Relaxed surfaces of N3Ti4Pt2 (P-3m1)

Miller indices refer to the conventional cell with roughly a = 3.0 Å, c = 13.6 Å. A slab's termination, or an adsorbate's site, needn't be the most stable one. Unless it was free, the lattice is the bulk crystal's, which may come from another functional.

A (0001) slab (3 N, 2 Pt and 4 Ti atoms), relaxed in r2SCAN:
9
Lattice="2.9536 0 0 -1.4768 2.5579 0 0 0 26.1119" pbc="T T F"
Pt 1.477 0.853 7.394
Ti 0 0 9.417
N 0 1.705 10.575
Ti 1.477 0.853 11.792
N 0 0 13.056
Ti 0 1.705 14.319
N 1.477 0.853 15.536
Ti 0 0 16.695
Pt 0 1.705 18.718

A (0001) slab with H added as an adsorbate (1 H, 21 N, 14 Pt and 28 Ti atoms), relaxed in r2SCAN with the first 35 atoms held:
64
Lattice="-1.4768 7.6736 0 -7.3839 2.5579 0 0 0 26.1119" pbc="T T F"
Pt -1.477 0.853 6.144
Pt -5.907 3.41 6.144
Pt -2.954 3.41 6.144
Pt -7.384 5.968 6.144
Pt -4.43 5.968 6.144
Pt -1.477 5.968 6.144
Pt -5.907 8.526 6.144
Ti 0 0 8.167
Ti -4.43 2.558 8.167
Ti -1.477 2.558 8.167
Ti -5.907 5.116 8.167
Ti -2.954 5.116 8.167
Ti -7.384 7.674 8.167
Ti -4.43 7.674 8.167
N -2.954 1.705 9.325
N -7.384 4.263 9.325
N -4.43 4.263 9.325
N -1.477 4.263 9.325
N -5.907 6.821 9.325
N -2.954 6.821 9.325
N -7.384 9.379 9.325
Ti -1.477 0.853 10.542
Ti -5.907 3.41 10.542
Ti -2.954 3.41 10.542
Ti -7.384 5.968 10.542
Ti -4.43 5.968 10.542
Ti -1.477 5.968 10.542
Ti -5.907 8.526 10.542
N 0 0 11.806
N -4.43 2.558 11.806
N -1.477 2.558 11.806
N -5.907 5.116 11.806
N -2.954 5.116 11.806
N -7.384 7.674 11.806
N -4.43 7.674 11.806
Ti -2.95 1.703 13.07
Ti -7.387 4.261 13.07
Ti -4.43 4.263 13.062
Ti -1.476 4.262 13.066
Ti -5.907 6.822 13.066
Ti -2.954 6.825 13.07
Ti -7.385 9.378 13.066
N -1.477 0.853 14.303
N -5.913 3.412 14.28
N -2.952 3.404 14.28
N -7.388 5.967 14.285
N -4.426 5.973 14.28
N -1.476 5.972 14.285
N -5.904 8.524 14.285
Ti -4.439 2.56 15.427
Ti -5.901 5.122 15.427
Ti -2.951 5.108 15.427
Ti -7.384 7.674 15.445
Ti -1.478 2.57 15.452
Ti -4.44 7.667 15.452
Ti -8.85 10.226 15.452
Pt -3.066 1.747 17.507
Pt -1.471 4.245 17.461
Pt -7.291 4.339 17.507
Pt -4.43 4.263 17.452
Pt -2.934 6.703 17.507
Pt -5.894 6.835 17.461
Pt -7.402 9.383 17.461
H -1.477 0.853 17.782

A (0001) slab with H added as an adsorbate (1 H, 21 N, 14 Pt and 28 Ti atoms), relaxed in r2SCAN with the first 35 atoms held:
64
Lattice="-1.4768 7.6736 0 -7.3839 2.5579 0 0 0 26.1119" pbc="T T F"
Pt -1.477 0.853 6.144
Pt -5.907 3.41 6.144
Pt -2.954 3.41 6.144
Pt -7.384 5.968 6.144
Pt -4.43 5.968 6.144
Pt -1.477 5.968 6.144
Pt -5.907 8.526 6.144
Ti 0 0 8.167
Ti -4.43 2.558 8.167
Ti -1.477 2.558 8.167
Ti -5.907 5.116 8.167
Ti -2.954 5.116 8.167
Ti -7.384 7.674 8.167
Ti -4.43 7.674 8.167
N -2.954 1.705 9.325
N -7.384 4.263 9.325
N -4.43 4.263 9.325
N -1.477 4.263 9.325
N -5.907 6.821 9.325
N -2.954 6.821 9.325
N -7.384 9.379 9.325
Ti -1.477 0.853 10.542
Ti -5.907 3.41 10.542
Ti -2.954 3.41 10.542
Ti -7.384 5.968 10.542
Ti -4.43 5.968 10.542
Ti -1.477 5.968 10.542
Ti -5.907 8.526 10.542
N 0 0 11.806
N -4.43 2.558 11.806
N -1.477 2.558 11.806
N -5.907 5.116 11.806
N -2.954 5.116 11.806
N -7.384 7.674 11.806
N -4.43 7.674 11.806
Ti -2.951 1.703 13.065
Ti -7.384 4.26 13.071
Ti -4.433 4.261 13.065
Ti -1.477 4.267 13.065
Ti -5.907 6.821 13.061
Ti -2.951 6.823 13.071
Ti -7.387 9.38 13.071
N -1.472 0.85 14.293
N -5.912 3.408 14.293
N -2.954 3.41 14.274
N -7.383 5.969 14.28
N -4.431 5.969 14.28
N -1.477 5.974 14.293
N -5.907 8.525 14.28
Ti -4.425 2.56 15.435
Ti -1.481 2.561 15.435
Ti -5.903 5.117 15.438
Ti -2.955 5.11 15.435
Ti -7.385 7.669 15.438
Ti -4.434 7.677 15.438
Ti 0 0 15.471
Pt -2.922 1.696 17.453
Pt -4.454 4.24 17.453
Pt -1.484 4.296 17.453
Pt -7.4 4.402 17.5
Pt -3.066 6.738 17.5
Pt -5.908 6.821 17.467
Pt -7.256 9.324 17.5
H -7.383 2.559 17.794

A (0001) slab with H added as an adsorbate (1 H, 21 N, 14 Pt and 28 Ti atoms), relaxed in r2SCAN with the first 35 atoms held:
64
Lattice="-1.4768 7.6736 0 -7.3839 2.5579 0 0 0 26.1119" pbc="T T F"
Pt -1.477 0.853 6.144
Pt -5.907 3.41 6.144
Pt -2.954 3.41 6.144
Pt -7.384 5.968 6.144
Pt -4.43 5.968 6.144
Pt -1.477 5.968 6.144
Pt -5.907 8.526 6.144
Ti 0 0 8.167
Ti -4.43 2.558 8.167
Ti -1.477 2.558 8.167
Ti -5.907 5.116 8.167
Ti -2.954 5.116 8.167
Ti -7.384 7.674 8.167
Ti -4.43 7.674 8.167
N -2.954 1.705 9.325
N -7.384 4.263 9.325
N -4.43 4.263 9.325
N -1.477 4.263 9.325
N -5.907 6.821 9.325
N -2.954 6.821 9.325
N -7.384 9.379 9.325
Ti -1.477 0.853 10.542
Ti -5.907 3.41 10.542
Ti -2.954 3.41 10.542
Ti -7.384 5.968 10.542
Ti -4.43 5.968 10.542
Ti -1.477 5.968 10.542
Ti -5.907 8.526 10.542
N 0 0 11.806
N -4.43 2.558 11.806
N -1.477 2.558 11.806
N -5.907 5.116 11.806
N -2.954 5.116 11.806
N -7.384 7.674 11.806
N -4.43 7.674 11.806
Ti -2.956 1.707 13.067
Ti -7.384 4.263 13.065
Ti -4.429 4.264 13.068
Ti -1.479 4.263 13.069
Ti -5.903 6.823 13.067
Ti -2.953 6.819 13.069
Ti -7.384 9.376 13.067
N -1.475 0.853 14.284
N -5.908 3.411 14.284
N -2.955 3.41 14.284
N -7.384 5.966 14.284
N -4.431 5.97 14.284
N -1.475 5.968 14.283
N -5.907 8.527 14.29
Ti -1.467 2.55 15.45
Ti -7.381 2.571 15.448
Ti -4.423 2.561 15.442
Ti -5.92 5.112 15.449
Ti -2.954 5.118 15.438
Ti -7.389 7.676 15.442
Ti -4.43 7.669 15.443
Pt -2.956 1.71 17.468
Pt -7.381 4.257 17.503
Pt -4.423 4.266 17.463
Pt -1.471 4.264 17.464
Pt -5.904 6.823 17.468
Pt -2.958 6.819 17.463
Pt -7.379 9.375 17.466
H -7.383 4.26 19.13

A (0001) slab with OH added as an adsorbate (1 H, 21 N, 1 O, 14 Pt and 28 Ti atoms), relaxed in r2SCAN with the first 35 atoms held:
65
Lattice="-1.4768 7.6736 0 -7.3839 2.5579 0 0 0 26.1119" pbc="T T F"
Pt -1.477 0.853 6.144
Pt -5.907 3.41 6.144
Pt -2.954 3.41 6.144
Pt -7.384 5.968 6.144
Pt -4.43 5.968 6.144
Pt -1.477 5.968 6.144
Pt -5.907 8.526 6.144
Ti 0 0 8.167
Ti -4.43 2.558 8.167
Ti -1.477 2.558 8.167
Ti -5.907 5.116 8.167
Ti -2.954 5.116 8.167
Ti -7.384 7.674 8.167
Ti -4.43 7.674 8.167
N -2.954 1.705 9.325
N -7.384 4.263 9.325
N -4.43 4.263 9.325
N -1.477 4.263 9.325
N -5.907 6.821 9.325
N -2.954 6.821 9.325
N -7.384 9.379 9.325
Ti -1.477 0.853 10.542
Ti -5.907 3.41 10.542
Ti -2.954 3.41 10.542
Ti -7.384 5.968 10.542
Ti -4.43 5.968 10.542
Ti -1.477 5.968 10.542
Ti -5.907 8.526 10.542
N 0 0 11.806
N -4.43 2.558 11.806
N -1.477 2.558 11.806
N -5.907 5.116 11.806
N -2.954 5.116 11.806
N -7.384 7.674 11.806
N -4.43 7.674 11.806
Ti -2.954 1.706 13.066
Ti -7.387 4.262 13.072
Ti -4.429 4.261 13.074
Ti -1.477 4.263 13.069
Ti -5.91 6.818 13.063
Ti -2.953 6.82 13.064
Ti -7.381 9.383 13.071
N -1.475 0.854 14.284
N -5.908 3.41 14.291
N -2.954 3.409 14.289
N -7.384 5.967 14.287
N -4.429 5.968 14.282
N -1.478 5.97 14.284
N -5.91 8.525 14.283
Ti -5.91 5.11 15.435
Ti -7.384 7.669 15.438
Ti -4.424 7.677 15.421
Ti -1.482 7.661 15.448
Ti -4.407 2.549 15.459
Ti -1.499 2.561 15.451
Ti -2.952 5.143 15.455
Pt -5.955 6.814 17.441
Pt -2.904 1.645 17.471
Pt -7.32 4.275 17.452
Pt -4.408 4.253 17.466
Pt -1.486 4.267 17.47
Pt -3.004 6.891 17.469
Pt -7.393 9.38 17.464
O -3.753 8.07 19.276
H -1.566 0.797 19.79

A (0001) slab with OH added as an adsorbate (1 H, 21 N, 1 O, 14 Pt and 28 Ti atoms), relaxed in r2SCAN with the first 35 atoms held:
65
Lattice="-1.4768 7.6736 0 -7.3839 2.5579 0 0 0 26.1119" pbc="T T F"
Pt -1.477 0.853 6.144
Pt -5.907 3.41 6.144
Pt -2.954 3.41 6.144
Pt -7.384 5.968 6.144
Pt -4.43 5.968 6.144
Pt -1.477 5.968 6.144
Pt -5.907 8.526 6.144
Ti 0 0 8.167
Ti -4.43 2.558 8.167
Ti -1.477 2.558 8.167
Ti -5.907 5.116 8.167
Ti -2.954 5.116 8.167
Ti -7.384 7.674 8.167
Ti -4.43 7.674 8.167
N -2.954 1.705 9.325
N -7.384 4.263 9.325
N -4.43 4.263 9.325
N -1.477 4.263 9.325
N -5.907 6.821 9.325
N -2.954 6.821 9.325
N -7.384 9.379 9.325
Ti -1.477 0.853 10.542
Ti -5.907 3.41 10.542
Ti -2.954 3.41 10.542
Ti -7.384 5.968 10.542
Ti -4.43 5.968 10.542
Ti -1.477 5.968 10.542
Ti -5.907 8.526 10.542
N 0 0 11.806
N -4.43 2.558 11.806
N -1.477 2.558 11.806
N -5.907 5.116 11.806
N -2.954 5.116 11.806
N -7.384 7.674 11.806
N -4.43 7.674 11.806
Ti -2.954 1.708 13.068
Ti -7.384 4.263 13.063
Ti -4.431 4.267 13.071
Ti -1.48 4.262 13.071
Ti -5.905 6.821 13.068
Ti -2.951 6.818 13.068
Ti -7.385 9.377 13.067
N -1.477 0.852 14.282
N -5.906 3.41 14.284
N -2.956 3.411 14.288
N -7.383 5.968 14.284
N -4.429 5.969 14.288
N -1.476 5.967 14.288
N -5.907 8.526 14.287
Ti -7.383 2.585 15.446
Ti -4.42 2.555 15.441
Ti -2.956 5.115 15.441
Ti -7.389 7.682 15.441
Ti -4.432 7.665 15.438
Ti -1.45 2.544 15.452
Ti -5.933 5.101 15.454
Pt -2.967 1.718 17.463
Pt -7.376 4.258 17.47
Pt -4.414 4.258 17.465
Pt -1.477 4.274 17.464
Pt -5.889 6.832 17.466
Pt -2.968 6.809 17.457
Pt -7.394 9.355 17.463
O -7.41 4.045 19.505
H -7.148 4.86 19.947

A (0001) slab with OH added as an adsorbate (1 H, 21 N, 1 O, 14 Pt and 28 Ti atoms), relaxed in r2SCAN with the first 35 atoms held:
65
Lattice="-1.4768 7.6736 0 -7.3839 2.5579 0 0 0 26.1119" pbc="T T F"
Pt -1.477 0.853 6.144
Pt -5.907 3.41 6.144
Pt -2.954 3.41 6.144
Pt -7.384 5.968 6.144
Pt -4.43 5.968 6.144
Pt -1.477 5.968 6.144
Pt -5.907 8.526 6.144
Ti 0 0 8.167
Ti -4.43 2.558 8.167
Ti -1.477 2.558 8.167
Ti -5.907 5.116 8.167
Ti -2.954 5.116 8.167
Ti -7.384 7.674 8.167
Ti -4.43 7.674 8.167
N -2.954 1.705 9.325
N -7.384 4.263 9.325
N -4.43 4.263 9.325
N -1.477 4.263 9.325
N -5.907 6.821 9.325
N -2.954 6.821 9.325
N -7.384 9.379 9.325
Ti -1.477 0.853 10.542
Ti -5.907 3.41 10.542
Ti -2.954 3.41 10.542
Ti -7.384 5.968 10.542
Ti -4.43 5.968 10.542
Ti -1.477 5.968 10.542
Ti -5.907 8.526 10.542
N 0 0 11.806
N -4.43 2.558 11.806
N -1.477 2.558 11.806
N -5.907 5.116 11.806
N -2.954 5.116 11.806
N -7.384 7.674 11.806
N -4.43 7.674 11.806
Ti -2.954 1.704 13.066
Ti -7.384 4.264 13.066
Ti -4.43 4.263 13.076
Ti -1.48 4.265 13.068
Ti -5.907 6.818 13.068
Ti -2.952 6.821 13.066
Ti -7.381 9.381 13.068
N -1.477 0.853 14.277
N -5.907 3.412 14.287
N -2.955 3.41 14.287
N -7.383 5.969 14.284
N -4.429 5.967 14.287
N -1.477 5.967 14.284
N -5.908 8.526 14.284
Ti -7.381 2.56 15.429
Ti -1.48 2.56 15.429
Ti -7.384 7.674 15.44
Ti -4.43 7.67 15.429
Ti -4.408 2.548 15.456
Ti -5.927 5.102 15.456
Ti -2.956 5.14 15.456
Pt -2.926 1.7 17.454
Pt -7.402 4.242 17.454
Pt -4.43 4.263 17.472
Pt -1.468 4.259 17.46
Pt -5.908 6.83 17.46
Pt -2.963 6.847 17.454
Pt -7.391 9.373 17.46
O -1.477 0.853 19.162
H -1.477 0.853 20.125
